Relaxed structures: amorphous SiO2/HfO2 with an oxide layer of 75% Ba and 25% Ac

Each slab has the added oxide between SiO2 below and HfO2 above. Learned potentials melted, quenched and relaxed it. DFT then relaxed only its middle, for up to 12 steps.

A slab (Ac2Ba6Hf24O105Si24), relaxed in r2SCAN:
161
Lattice="10.5 0 0 0 10.5 0 0 0 30" pbc="T T F"
O 7.549 8.555 5.354
O 9.002 6.321 5.535
O 10.416 8.448 5.49
O 5.518 10.246 5.698
O 6.22 2.295 5.885
Si 8.935 7.883 5.895
O 3.552 1.296 5.995
O 8.865 1.651 6.078
O 2.024 6.709 6.147
O 2.268 9.375 6.107
O 0.997 1.225 6.223
O 8.237 4.099 6.345
O 0.493 4.634 6.293
Si 5.123 1.172 6.375
Si 1.264 8.144 6.394
Si 6.49 9.203 6.432
Si 2.34 0.419 6.629
Si 7.66 2.62 6.597
Si 9.44 5.14 6.563
Si 10.136 1.412 7.048
Si 1.809 5.321 7.014
O 3.163 4.462 7.316
O 5.609 8.139 7.288
O 8.773 8.165 7.503
O 7.305 10.165 7.481
O 9.89 0.076 7.927
O 0.75 8.021 7.943
O 5.156 1.197 8.013
O 9.471 5.821 8.041
O 10.246 2.674 8.077
O 2.434 0.303 8.239
O 7.465 2.416 8.201
Si 8.641 9.618 8.205
O 1.423 5.681 8.567
O 5.323 3.706 8.713
Si 4.047 4.688 8.708
O 4.529 6.225 8.719
Si 0.167 6.698 8.739
Si 5.025 7.752 8.764
Si 6.013 2.256 8.91
O 3.753 8.69 9.18
Si 2.74 9.922 9.572
Si 10.27 2.866 9.682
O 6.202 7.916 9.844
O 8.982 9.359 9.788
O 1.335 2.623 10.047
O 3.307 4.376 10.152
O 9.865 4.367 10.236
O 10.423 7.225 10.203
O 1.292 9.486 10.238
O 6.181 1.842 10.429
Si 10.335 8.831 10.541
O 9.387 1.838 10.572
O 3.485 0.356 10.659
Si 2.274 3.475 11.025
Si 6.35 8.328 11.441
O 6.716 9.924 11.389
Si 6.43 0.942 11.759
Si 10.162 4.734 11.809
O 1.317 4.511 11.906
O 7.688 7.557 11.979
O 2.994 2.506 12.091
O 10.053 8.757 12.136
Si 3.528 0.923 12.193
Si 9.237 1.921 12.219
O 5.086 7.989 12.303
O 9.762 6.115 12.482
O 7.699 1.54 12.57
O 9.459 3.522 12.642
O 5.098 1.089 12.667
Ba 3.328 6.358 12.834
Si 9.058 7.576 12.818
O 10.368 1.165 13.02
O 2.787 0.036 13.252
O 1.951 7.689 14.344
O 9.016 7.978 14.353
Ac 0.798 9.742 14.418
Ac 0.722 3.005 14.787
O 2.433 4.925 14.806
O 10.125 5.159 15.324
O 9.22 1.802 15.744
Hf 1.152 6.314 15.661
O 1.824 1.042 15.76
Ba 4.273 10.259 15.786
O 6.696 4.25 15.952
Hf 7.549 2.574 16.435
Ba 8.058 6.248 16.475
Ba 8.251 9.721 16.482
O 6.31 1.06 16.604
O 0.481 8.062 16.743
O 6.064 8.357 16.695
Ba 4.214 4.625 16.943
O 1.704 5.429 17.331
Ba 0.954 1.221 18.225
O 7.696 2.509 18.367
O 4.405 6.693 18.483
O 4.771 2.675 18.567
O 10.179 3.356 18.64
O 9.752 6.385 18.643
Hf 5.685 8.291 18.625
O 9.757 9.842 18.552
O 4.595 10.167 18.575
Hf 0.461 8.185 18.801
Hf 6.144 1.191 18.988
Hf 0.758 4.978 19.038
O 7.139 9.859 18.999
O 7.218 7.218 19.222
O 1.976 9.405 19.195
O 2.592 4.378 19.589
O 1.649 6.793 19.828
O 2.495 1.439 20.175
Hf 8.783 3.01 20.168
O 7.615 4.597 20.213
Hf 3.566 6.345 20.244
Hf 3.806 2.968 20.293
Hf 8.553 6.294 20.321
Hf 3.436 10.171 20.27
Hf 8.756 10.188 20.297
O 7.521 1.365 20.51
O 4.538 8.251 20.642
O 10.029 1.216 20.696
O 9.752 8.274 20.663
O 4.955 1.175 20.756
O 4.744 4.776 20.832
O 10.127 4.78 20.805
O 3.589 2.999 22.41
O 8.841 3.003 22.4
O 3.59 6.496 22.409
O 8.841 6.495 22.4
O 3.594 9.996 22.408
O 8.844 9.995 22.4
O 0.869 2.991 22.602
O 6.116 2.995 22.605
O 0.869 6.491 22.604
O 6.118 6.494 22.605
O 0.871 9.991 22.599
O 6.119 9.994 22.601
Hf 5.006 1.243 22.893
Hf 10.259 1.24 22.884
Hf 5.004 4.745 22.895
Hf 10.255 4.741 22.887
Hf 5.007 8.244 22.893
Hf 10.258 8.24 22.884
Hf 2.339 2.99 23.994
Hf 7.593 2.994 23.987
Hf 2.341 6.49 23.994
Hf 7.594 6.492 23.988
Hf 2.341 9.99 23.991
Hf 7.595 9.992 23.985
O 1.194 1.239 24.415
O 3.637 1.244 24.365
O 6.449 1.243 24.415
O 8.889 1.246 24.354
O 1.193 4.739 24.417
O 3.634 4.745 24.368
O 6.447 4.744 24.418
O 8.887 4.746 24.361
O 1.194 8.242 24.415
O 3.636 8.243 24.365
O 6.448 8.245 24.416
O 8.889 8.242 24.356

A slab (Ac2Ba6Hf24O105Si24), relaxed in r2SCAN:
161
Lattice="10.5 0 0 0 10.5 0 0 0 30" pbc="T T F"
O 5.884 4.93 5.488
O 6.747 2.186 5.574
O 7.482 9.965 5.641
O 4.007 6.961 5.773
O 6.456 7.503 5.786
O 4.28 2.982 5.937
O 2.08 8.963 5.981
O 2.395 1.121 6.056
Si 5.82 3.424 6.144
O 1.711 3.65 6.14
O 1.597 6.34 6.11
Si 5.43 6.338 6.216
Si 7.099 0.85 6.441
Si 2.645 7.499 6.462
O 8.898 7.745 6.499
Si 7.484 8.54 6.452
Si 2.865 2.581 6.577
O 9.919 5.189 6.56
Si 1.023 4.974 6.752
Si 1.762 10.338 6.811
O 0.201 0.15 7.141
O 5.765 0.5 7.341
Si 9.241 6.435 7.389
O 8.332 1.097 7.461
O 6.34 3.605 7.685
O 5.428 6.012 7.831
O 7.07 8.876 8
O 7.943 5.783 8.081
O 2.886 7.628 8.067
O 3.097 2.569 8.177
Si 9.657 0.679 8.271
O 2.472 10.2 8.255
O 1.308 4.886 8.354
Si 6.574 5.019 8.468
O 10.321 6.966 8.511
Si 6.027 9.979 8.591
Si 3.154 8.936 8.989
O 10.076 2.051 9.065
O 4.735 9.194 9.119
O 9.523 9.94 9.287
Si 0.411 5.718 9.428
Si 3.029 2.541 9.783
O 6.634 0.225 9.871
O 9.897 4.545 9.93
O 6.428 4.703 10.076
O 3.092 1.026 10.315
Si 0.005 3.046 10.31
O 1.656 3.167 10.36
O 4.298 3.292 10.436
O 2.619 8.974 10.511
O 1.043 6.415 10.718
Si 9.822 9.946 10.864
O 0.723 0.185 11.226
Si 5.691 3.665 11.179
Si 2.342 10.446 11.264
Si 7.005 0.699 11.387
O 6.703 2.335 11.39
O 9.901 8.443 11.458
O 8.594 0.244 11.572
O 10.065 2.689 11.778
Si 0.325 7.152 12
Ba 4.567 8.45 12.443
O 6.22 10.43 12.542
O 2.955 0.071 12.701
O 5.467 4.229 12.675
O 1.622 7.808 12.737
O 9.908 6.287 12.934
Ba 8.517 4.062 13.196
Ba 1.462 2.209 13.577
O 5.651 7 14.118
Ba 8.886 9.408 14.051
O 2.763 5.989 14.295
Si 2.081 7.46 14.273
O 8.171 1.511 14.371
Ba 5.72 1.725 14.535
Hf 4.754 5.406 14.738
O 3.017 8.617 14.872
O 10.418 3.592 14.977
O 0.568 0.084 15.226
O 0.734 7.631 15.189
O 6.502 4.319 15.435
O 3.659 3.643 15.539
Ac 9.406 1.62 16.335
Ac 0.207 5.501 16.278
Ba 5.418 8.635 16.33
Hf 1.455 9.271 16.413
O 8.247 9.743 16.46
O 4.543 6.118 16.555
Si 7.03 3.748 16.838
O 6.846 2.172 16.99
Si 3.197 3.304 17.042
O 8.659 4.084 17.109
O 3.373 1.745 17.23
O 3.179 9.674 17.241
O 1.664 3.824 17.436
O 10.496 8.265 17.659
O 2.095 7.155 17.819
O 0.973 0.361 18.035
O 7.555 7.469 18.009
O 6.588 4.45 18.234
Hf 8.738 9.046 18.215
O 3.898 4.068 18.349
Hf 3.762 6.233 18.384
O 5.379 10.406 18.352
Hf 3.429 0.439 18.717
O 4.798 7.866 18.685
O 8.701 0.616 18.81
O 10.343 5.348 18.956
Hf 8.658 4.252 19.181
Hf 6.678 0.738 19.477
O 10.116 2.806 19.522
Hf 1.332 3.968 19.502
Hf 1.093 7.813 19.481
Hf 6.412 7.313 19.619
Hf 0.138 0.712 19.726
O 4.884 1.885 19.765
Hf 5.484 3.774 19.788
O 10.133 9.219 19.937
O 2.123 2.107 19.983
O 7.416 2.676 20.032
O 5.028 5.736 19.997
O 2.244 5.809 20.026
O 7.302 9.245 20.014
O 2.376 9.312 19.987
O 7.759 5.747 20.153
O 1.081 0.559 21.698
O 6.332 0.556 21.7
O 1.077 4.046 21.708
O 6.328 4.046 21.702
O 1.079 7.545 21.698
O 6.33 7.546 21.695
O 3.606 0.549 21.889
O 8.856 0.553 21.896
O 3.602 4.045 21.902
O 8.853 4.05 21.905
O 3.601 7.543 21.886
O 8.853 7.551 21.893
Hf 2.486 2.296 22.188
Hf 7.737 2.3 22.19
Hf 2.485 5.794 22.187
Hf 7.738 5.799 22.184
Hf 2.49 9.297 22.175
Hf 7.74 9.301 22.183
Hf 5.071 0.546 23.279
Hf 10.325 0.55 23.283
Hf 5.073 4.044 23.285
Hf 10.321 4.049 23.291
Hf 5.07 7.544 23.274
Hf 10.322 7.549 23.28
O 1.113 9.301 23.642
O 6.361 9.297 23.647
O 1.113 2.296 23.662
O 3.922 2.292 23.714
O 6.361 2.298 23.659
O 9.174 2.299 23.718
O 1.112 5.801 23.659
O 3.923 5.799 23.711
O 6.361 5.798 23.651
O 9.172 5.804 23.713
O 3.923 9.294 23.7
O 9.174 9.3 23.711

A slab (Ac2Ba6Hf24O105Si24), relaxed in r2SCAN:
161
Lattice="10.5 0 0 0 10.5 0 0 0 30" pbc="T T F"
O 0.84 8.941 5.372
O 9.098 7.178 5.614
O 3.725 9.862 5.635
O 5.346 7.885 5.691
O 6.382 10.398 5.826
O 1.665 0.791 5.939
O 8.989 4.465 5.877
O 8.192 1.866 6.032
O 2.261 3.598 6.103
O 4.191 5.452 6.067
O 6.791 5.821 6.092
Si 2.143 9.735 6.076
Si 9.937 8.491 6.151
O 8.937 9.77 6.241
Si 5.168 9.394 6.259
Si 8.383 5.905 6.361
Si 7.77 0.373 6.54
Si 5.375 6.476 6.49
Si 1.586 2.216 6.701
Si 9.028 3.075 6.728
O 0.037 2.566 6.907
Si 2.922 4.879 6.895
O 1.899 6.135 7.134
O 2.336 8.826 7.437
O 10.449 7.977 7.606
Si 1.474 7.513 7.914
O 5.347 9.317 7.887
O 8.534 5.994 7.986
O 7.542 0.557 8.135
O 2.355 1.893 8.087
O 5.153 6.781 8.087
O 8.458 3.424 8.226
O 3.437 4.273 8.326
Si 5.214 8.133 9.002
Si 2.932 2.97 9.141
Si 8.52 4.809 9.097
O 1.582 7.236 9.502
Si 7.316 10.085 9.474
O 4.341 2.188 9.596
O 6.729 8.531 9.586
O 7.079 5.079 9.851
O 4.073 8.446 10.062
O 8.803 9.973 10.099
O 9.616 4.966 10.257
O 6.276 0.454 10.356
O 2.033 3.01 10.497
O 0.339 1.052 10.687
Si 5.452 1.799 10.69
O 4.497 4.701 10.937
O 6.566 2.943 11.032
Si 6.053 4.525 11.004
Si 1.286 7.621 11.032
O 0.52 9.008 11.218
Si 9.959 10.274 11.179
Si 1.337 1.955 11.598
Si 9.426 5.711 11.715
Si 4.144 8.233 11.672
O 0.388 6.505 11.804
O 8.284 6.938 11.81
O 2.677 7.517 11.913
O 5.482 7.406 11.953
O 4.816 1.569 12.149
O 2.378 0.956 12.391
O 6.541 5.158 12.475
O 9.375 0.037 12.638
Si 6.836 6.771 12.644
O 4.138 9.54 12.576
O 0.648 2.833 12.713
Ba 2.552 4.824 12.72
Si 3.848 0.583 12.956
O 9.242 4.779 12.954
Ac 8.646 2.414 13.244
Ba 9.704 8.151 13.889
O 6.957 7.293 14.138
O 4.262 0.804 14.513
O 6.505 2.416 14.614
O 3.259 5.001 15.061
Ba 5.724 4.876 15.163
Si 5.755 1.164 15.286
O 6.693 10.344 15.312
O 9.218 2.066 15.471
O 0.57 6.637 15.475
O 2.075 9.83 15.708
O 8.735 8.061 16.169
Ba 1.448 3.724 16.415
Ba 2.832 7.297 16.442
Hf 6.708 8.511 16.372
O 9.475 4.673 16.559
O 5.051 1.57 16.724
Ba 10.27 10.48 16.717
Hf 3.343 0.071 16.914
O 4.798 9.122 16.912
Hf 8.528 3.047 17.024
O 6.176 6.674 17.025
Hf 9.888 6.655 17.007
O 6.608 4.043 17.408
O 2.161 1.504 17.757
O 0.428 8.171 17.876
O 9.926 2.151 18.111
O 7.22 9.028 18.197
O 7.453 1.826 18.462
O 2.733 9.301 18.459
Hf 5.589 2.659 18.613
O 1.005 5.469 18.619
O 8.557 5.947 18.689
O 3.728 3.659 18.757
Hf 6.483 5.721 18.828
O 4.471 6.347 19.131
O 4.485 1.082 19.39
O 9.817 10.207 19.469
Hf 1.057 8.868 19.631
Ac 4.889 8.991 19.607
Hf 2.673 1.915 19.661
Hf 8.876 1.606 19.812
Hf 2.838 5.364 19.756
Hf 8.343 8.808 19.857
O 6.309 3.979 19.996
Hf 9.93 5.411 20.053
O 9.311 3.58 20.154
O 6.858 7.312 20.284
O 9.907 7.537 20.27
O 7.324 0.067 20.4
O 1.739 0.254 20.368
O 1.804 3.67 20.401
O 2.043 7.203 20.358
O 3.148 1.945 21.964
O 8.396 1.956 21.955
O 8.4 5.442 21.955
O 3.15 5.451 21.962
O 3.146 8.948 21.963
O 8.394 8.944 21.955
O 0.622 1.95 22.15
O 5.873 5.448 22.148
O 0.62 8.95 22.149
O 5.87 1.95 22.15
O 0.625 5.45 22.155
O 5.869 8.95 22.151
Hf 1.739 0.199 22.446
Hf 6.986 0.199 22.438
Hf 1.742 3.699 22.446
Hf 6.993 3.699 22.441
Hf 1.741 7.2 22.448
Hf 6.989 7.199 22.438
Hf 4.408 1.947 23.546
Hf 9.655 1.949 23.539
Hf 4.41 5.447 23.544
Hf 9.654 5.446 23.541
Hf 4.404 8.947 23.546
Hf 9.653 8.947 23.538
O 3.113 0.198 23.917
O 8.363 0.2 23.904
O 3.119 3.7 23.916
O 8.366 3.701 23.916
O 3.116 7.2 23.919
O 8.364 7.196 23.907
O 0.303 0.198 23.968
O 5.556 0.199 23.97
O 0.307 3.697 23.97
O 5.56 3.698 23.968
O 0.305 7.2 23.971
O 5.558 7.197 23.967

A slab (Ac2Ba6Hf24O105Si24), relaxed in r2SCAN:
161
Lattice="10.5 0 0 0 10.5 0 0 0 30" pbc="T T F"
O 9.739 0.756 5.275
O 1.187 9.284 5.404
O 9.006 8.667 5.603
O 8.738 3.546 5.702
O 8.251 6.157 5.686
Si 10.173 9.781 5.861
O 3.973 8.956 6.004
O 6.047 0.08 6.12
O 2.245 6.961 6.061
Si 9.345 2.083 6.185
O 5.645 2.652 6.211
O 3.972 4.904 6.211
O 6.487 8.022 6.273
Si 2.411 8.58 6.276
Si 8.047 7.609 6.4
Si 8.325 4.835 6.623
O 3.032 2.526 6.729
Si 5.438 9.182 6.679
Si 4.377 3.445 6.843
Si 6.451 1.424 6.923
O 0.265 2.458 6.851
O 8.058 1.578 7.046
Si 2.793 5.747 6.99
Si 1.647 2.975 7.484
O 1.712 4.614 7.462
O 6.914 4.845 7.47
O 10.213 9.863 7.482
O 9.506 5.06 7.736
O 2.159 9.079 7.812
O 8.411 7.379 8.009
O 3.34 6.514 8.302
O 5.422 9.258 8.322
O 4.755 3.789 8.403
O 0.404 7.352 8.405
Si 0.667 8.96 8.426
O 5.941 1.275 8.456
Si 9.608 6.411 8.634
O 1.731 2.239 8.913
Si 6.05 4.673 8.851
Si 5.199 0.066 9.263
O 5.597 6.213 9.338
O 3.658 0.504 9.474
Si 4.04 6.478 9.736
O 0.523 9.544 9.878
Si 2.658 1.611 10.095
O 6.847 4.043 10.06
O 9.373 6.081 10.167
O 3.703 7.818 10.606
O 3.725 5.25 10.741
O 5.892 10.276 10.677
Ba 8.519 2.238 10.877
O 3.49 2.694 10.928
O 1.681 0.969 11.193
Si 0.765 10.136 11.36
Si 9.918 5.68 11.69
Si 3.637 4.026 11.8
O 0.956 6.251 11.763
O 9.879 4.102 11.903
Ba 6.681 6.081 11.936
O 9.913 0.001 12.065
Si 3.121 8.276 12.083
O 1.687 9.018 12.135
Si 5.75 9.782 12.24
O 6.725 8.598 12.589
O 4.193 9.374 12.624
O 5 3.908 12.682
O 8.966 6.491 12.692
O 2.42 4.362 12.792
O 5.98 0.648 13.082
Si 1.8 5.867 13.106
O 3.046 6.989 13.075
O 8.202 2.129 13.384
Ba 9.015 8.837 13.766
Si 7.027 1.396 14.136
Si 5.356 3.938 14.32
O 0.913 5.799 14.41
Ba 10.099 3.449 14.496
O 6.375 5.165 14.497
O 5.988 2.487 14.813
O 3.958 3.987 15.12
O 7.39 0.292 15.216
Ba 4.186 0.391 15.538
O 8.58 8.017 16.238
O 10.023 0.799 16.445
O 2.059 2.563 16.412
Ac 6.975 6.322 16.61
O 8.867 4.71 16.819
Ba 0.42 6.702 16.803
Hf 3.386 4.035 17.005
O 5.504 9.658 17.18
O 2.521 5.615 17.321
O 2.201 10.149 17.264
Ac 8.151 10.044 17.393
Hf 1.022 1.323 17.472
O 5.332 4.645 17.483
O 10.448 2.699 18.679
Hf 8.975 4.116 18.676
O 3.874 2.91 18.819
O 6.841 7.839 18.757
O 7.311 2.721 18.923
O 3.607 7.954 18.917
O 0.44 8.299 18.918
Hf 5.301 9.203 19.066
Hf 2.121 9.354 19.122
Hf 5.704 3.999 19.295
O 7.346 5.266 19.318
O 10.046 5.623 19.291
O 6.596 0.095 19.61
O 1.451 0.744 19.552
O 3.84 10.449 19.906
O 9.154 0.559 20.29
O 5.053 5.516 20.374
Hf 3.543 1.818 20.472
O 1.927 5.817 20.523
Hf 7.066 6.909 20.499
Hf 0.263 7.008 20.46
Hf 7.449 1.528 20.574
Hf 0.088 1.903 20.567
Hf 3.564 6.792 20.596
O 5.424 2.667 20.97
O 8.943 3.09 21.013
O 8.87 7.706 21.015
O 5.413 8.115 21.008
O 1.983 8.324 21.045
O 1.917 2.78 21.106
O 0.144 1.672 22.689
O 3.668 1.673 22.692
O 7.157 1.67 22.695
O 0.158 6.923 22.687
O 3.678 6.924 22.684
O 7.168 6.922 22.69
O 0.161 4.198 22.887
O 3.666 4.199 22.888
O 7.162 4.201 22.893
O 0.159 9.45 22.88
O 3.664 9.452 22.878
O 7.162 9.452 22.887
Hf 1.911 3.092 23.172
Hf 5.414 3.087 23.181
Hf 8.908 3.086 23.178
Hf 1.913 8.341 23.165
Hf 5.415 8.337 23.168
Hf 8.91 8.336 23.171
Hf 0.155 0.424 24.272
Hf 3.66 0.422 24.273
Hf 7.158 0.423 24.28
Hf 0.164 5.675 24.273
Hf 3.669 5.678 24.272
Hf 7.167 5.677 24.279
O 1.903 1.722 24.639
O 1.919 6.975 24.636
O 5.419 6.974 24.648
O 8.915 6.973 24.65
O 5.408 1.72 24.657
O 8.902 1.72 24.656
O 1.915 4.536 24.696
O 5.414 4.532 24.704
O 8.917 4.53 24.702
O 1.909 9.782 24.69
O 5.406 9.777 24.696
O 8.911 9.777 24.698

A slab (Ac2Ba6Hf24O105Si24), relaxed in r2SCAN:
161
Lattice="10.5 0 0 0 10.5 0 0 0 29" pbc="T T F"
O 8.508 2.124 5.088
O 2.84 7.321 5.138
O 8 7.351 5.099
O 0.157 7.94 5.055
O 0.565 1.267 5.242
O 5.884 2.443 5.327
O 5.411 6.386 5.303
O 2.162 9.77 5.252
O 3.276 1.653 5.459
O 7.429 4.682 5.456
O 9.048 9.944 5.453
Si 1.643 8.293 5.635
Si 9.534 1 5.721
Si 9.2 8.319 5.705
Si 7.337 3.072 5.761
Si 6.974 6.236 5.774
Si 1.981 0.748 5.867
Si 3.934 6.487 5.997
O 3.195 5.057 6.222
Si 4.66 1.943 6.277
O 4.979 0.571 7.093
O 1.437 8.235 7.232
O 9.583 1.3 7.324
O 9.196 7.953 7.307
O 7.467 2.858 7.369
O 4.41 3.12 7.366
O 7.012 6.582 7.376
O 4.149 7.168 7.439
O 1.915 0.639 7.513
Si 3.121 4.091 7.51
O 1.792 3.168 7.642
O 7.395 0.229 7.939
Si 8.22 1.629 8.127
Si 5.835 0.018 8.346
Si 8.152 7.243 8.336
Si 1.863 1.843 8.605
O 5.424 9.011 8.651
O 1.045 6.376 8.82
Si 1.477 7.946 8.787
O 3.293 4.866 8.935
O 8.861 5.888 8.885
Si 4.37 7.826 8.869
O 2.925 8.366 9.358
O 0.487 1.667 9.461
O 8.52 2.216 9.592
O 0.017 4.134 9.558
Si 10.311 5.694 9.575
O 7.743 8.123 9.584
O 5.739 0.899 9.691
O 0.435 8.641 9.828
O 2.907 1.673 9.87
O 4.855 6.718 9.928
Si 10.015 2.728 10.147
Si 3.867 5.435 10.374
Ba 7.052 4.176 10.949
O 10.113 6.406 11.034
O 4.744 4.407 11.161
Si 10.473 8.002 11.246
Si 7.611 8.27 11.208
Si 5.793 0.446 11.267
O 2.651 6.101 11.278
O 6.526 9.46 11.427
Si 2.866 1.109 11.475
O 4.228 0.155 11.635
O 9.755 2.908 11.684
O 9.132 8.831 11.664
O 1.491 0.483 11.991
O 7.296 6.939 12.015
O 6.634 1.538 12.077
O 3.288 2.308 12.534
O 1.019 7.93 12.459
Si 2.281 6.821 12.703
Ac 9.595 0.829 12.894
O 3.366 7.714 13.419
O 1.643 5.747 13.755
Ba 5.748 7.987 13.851
Si 3.187 2.513 14.122
O 7.669 9.816 14.085
Ba 9.508 5.59 14.272
O 8.924 2.701 14.44
Ba 6.499 1.978 14.603
O 1.684 2.839 14.643
O 4 3.811 14.682
O 3.861 1.283 15.052
O 10.149 10.488 15.135
Ba 1.857 9.085 15.223
Hf 2.304 4.847 15.481
Hf 8.595 9.367 15.722
O 7.298 7.426 15.817
O 10.116 7.795 15.914
O 0.452 4.942 16.186
Ac 10.394 2.271 16.292
O 3.353 6.299 16.291
O 7.559 0.569 16.574
O 1.869 0.799 16.907
Hf 3.55 1.755 17.043
O 2.467 3.475 17.399
O 5.493 2.672 17.705
O 8.612 3.282 17.726
Hf 6.943 7.162 17.733
O 5.176 8.315 17.68
O 8.554 8.593 17.728
O 1.763 7.869 17.794
Hf 10.347 7.185 17.87
Hf 3.593 7.014 18.129
Hf 7.379 1.729 18.166
O 5.636 5.688 18.227
O 8.527 6.036 18.337
O 4.101 0.367 18.388
O 9.301 0.74 18.651
O 0.369 5.463 18.982
Hf 5.154 4.037 19.241
Ba 1.551 10.306 19.174
Hf 1.844 4.103 19.295
Hf 9.051 4.351 19.309
O 3.367 5.425 19.327
Hf 5.195 9.528 19.337
Hf 8.576 9.61 19.434
O 6.822 0.314 19.483
O 6.92 8.21 19.74
O 10.245 8.336 19.673
O 3.501 2.886 19.822
O 0.109 3.034 19.794
O 7.051 3.292 19.797
O 3.629 8.312 19.829
O 1.756 4.198 21.47
O 5.254 4.205 21.467
O 8.755 4.199 21.465
O 1.757 9.446 21.469
O 8.752 9.45 21.466
O 5.255 9.454 21.465
O 1.754 1.669 21.661
O 5.254 1.677 21.659
O 8.755 1.672 21.661
O 1.754 6.919 21.663
O 5.254 6.927 21.666
O 8.755 6.922 21.656
Hf 7.005 2.79 21.948
Hf 0.005 8.035 21.948
Hf 7.005 8.04 21.949
Hf 0.006 2.786 21.951
Hf 3.504 2.789 21.951
Hf 3.503 8.038 21.953
Hf 5.254 0.203 23.049
Hf 8.754 5.452 23.048
Hf 1.754 0.2 23.053
Hf 8.753 0.201 23.051
Hf 1.754 5.449 23.054
Hf 5.254 5.453 23.054
O 0.004 4.156 23.422
O 3.505 4.157 23.425
O 7.005 4.158 23.422
O 0.003 9.406 23.419
O 3.506 9.407 23.426
O 7.005 9.408 23.424
O 0.004 1.347 23.48
O 3.503 1.349 23.477
O 7.003 1.351 23.474
O 0.001 6.598 23.477
O 3.502 6.599 23.481
O 7.007 6.6 23.476

A slab (Ac2Ba6Hf24O105Si24), relaxed in r2SCAN:
161
Lattice="10.5 0 0 0 10.5 0 0 0 30" pbc="T T F"
O 2.934 7.616 5.18
O 2.021 5.082 5.334
O 2.283 10.496 5.548
O 10.009 3.853 5.699
O 4.697 5.555 5.738
Si 3.159 6.142 5.864
O 1.854 2.555 5.954
O 7.084 4.106 5.955
Si 1.091 3.98 6.132
Si 2.674 8.983 6.062
O 6.705 0.15 6.313
Si 2.622 1.268 6.532
O 4.266 1.364 6.52
Si 8.585 3.684 6.545
O 9.384 10.019 6.509
Si 6.032 5.204 6.628
O 4.204 9.258 6.64
Si 5.177 0.056 6.919
O 8.49 2.088 6.889
O 6.965 6.523 6.882
O 1.292 8.655 6.894
Si 8.154 0.487 7.04
O 9.471 7.399 7.112
Si 10.236 8.835 7.305
O 2.877 6.383 7.451
O 1.141 4.42 7.699
O 8.774 4.814 7.726
Si 8.352 6.4 7.744
O 2.164 1.002 8.092
O 5.543 4.683 8.102
Si 2.068 5.465 8.515
O 5.476 10.496 8.482
O 8.065 0.122 8.618
O 10.206 9.215 8.886
O 4.178 2.728 9.131
O 8.16 6.716 9.291
Si 2.841 1.769 9.398
Si 4.631 4.27 9.372
O 0.985 6.302 9.376
O 3.223 5.024 9.54
Si 9.076 9.963 9.751
Si 4.803 10.175 10.024
O 1.648 2.619 10.052
O 3.454 0.571 10.226
O 4.129 8.667 10.301
O 9.677 0.651 10.648
O 5.619 4.586 10.607
Ba 7.205 2.203 10.695
O 8.345 8.88 10.715
Si 8.418 7.257 10.775
Si 0.885 6.257 10.998
O 5.845 0.117 11.134
O 9.903 6.888 11.389
O 0.882 4.739 11.528
O 2.195 7.06 11.53
Si 1.557 3.223 11.587
Si 3.252 8.304 11.645
O 7.204 6.656 11.663
Si 6.361 5.243 11.953
O 2.374 9.548 12.155
Si 9.887 1.056 12.268
O 0.408 2.325 12.331
O 2.958 3.213 12.277
O 7.378 4.146 12.424
O 8.456 1.52 12.731
O 4.363 8.061 12.828
O 5.133 5.578 12.968
O 0.05 10.303 13.06
Si 1.562 9.833 13.553
Ba 5.308 0.096 13.883
Si 4.879 6.923 13.899
O 1.243 8.403 14.316
O 2.374 0.358 14.447
Ba 8.945 7.9 14.503
Ba 3.208 3.938 14.62
O 6.248 7.286 14.633
Ba 8.33 3.264 14.673
O 7.72 10.099 14.666
O 5.539 2.538 14.901
O 3.665 6.591 14.916
Hf 1.91 7.325 15.896
O 1.337 5.335 16
Si 8.205 0.181 16.075
O 9.397 1.244 16.098
O 8.791 5.57 16.14
Hf 5.583 2.56 16.816
O 0.066 7.603 16.84
Ba 1.457 0.576 16.88
O 6.879 0.767 16.898
Ac 6.429 6.127 16.925
O 4.501 4.33 17.027
O 2.628 8.673 17.024
O 8.43 9.323 17.026
O 7.212 3.591 17.241
Hf 10.341 5.336 17.329
O 5.207 8.484 17.352
O 4.253 1.198 17.472
Hf 6.631 9.515 18.223
O 10.43 3.632 18.473
O 2.451 6.416 18.585
Hf 9.64 8.296 18.567
O 7.593 7.632 18.669
O 2.51 3.043 18.787
Hf 3.634 8.277 18.793
O 10.305 10.241 18.777
Hf 3.826 4.754 18.938
O 10.129 6.358 19.02
Ac 8.346 2.353 19.094
O 5.166 6.306 19.056
O 2.692 10.108 19.25
Hf 3.727 1.478 19.363
O 6.941 0.426 19.587
O 5.124 3.278 19.629
O 5.394 8.931 19.857
O 0.451 8.329 20.24
Hf 1.049 3.255 20.365
Hf 1.265 6.492 20.445
Hf 6.438 7.2 20.542
Hf 0.841 10.305 20.548
O 2.647 4.784 20.637
O 2.17 1.491 20.773
O 10.116 1.56 20.823
O 7.834 4.117 20.802
O 3.138 7.79 20.753
O 4.754 1.067 20.963
O 7.802 8.74 20.959
O 0.082 4.848 21.069
Hf 6.247 10.195 21.537
Hf 6.118 3.507 21.607
O 5.258 5.427 21.65
O 7.146 1.718 21.902
O 7.668 6.528 22.044
O 5.634 8.089 22.274
O 2.107 9.897 22.272
O 1.743 3.253 22.398
O 1.961 6.513 22.412
O 10.118 9.872 22.396
Hf 3.319 1.261 22.534
O 10.004 6.731 22.65
Hf 8.925 1.118 22.686
O 4.367 3.079 22.687
Hf 3.261 4.874 22.712
Hf 8.958 4.941 22.652
Hf 3.55 8.298 22.721
O 9.613 3.037 22.891
O 4.546 10.222 22.959
Hf 8.62 8.24 23.057
O 7.617 10.034 23.055
O 7.048 4.453 23.431
Hf 6.175 6.317 23.511
O 4.18 6.464 23.772
Hf 0.926 9.97 23.985
Hf 0.75 3.086 24.091
Hf 0.864 6.624 24.111
O 2.138 1.302 24.197
O 10.134 1.121 24.379
O 2.13 4.728 24.42
O 10.154 4.911 24.432
O 2.219 8.349 24.351
O 7.45 7.444 24.462
O 10.192 8.381 24.536
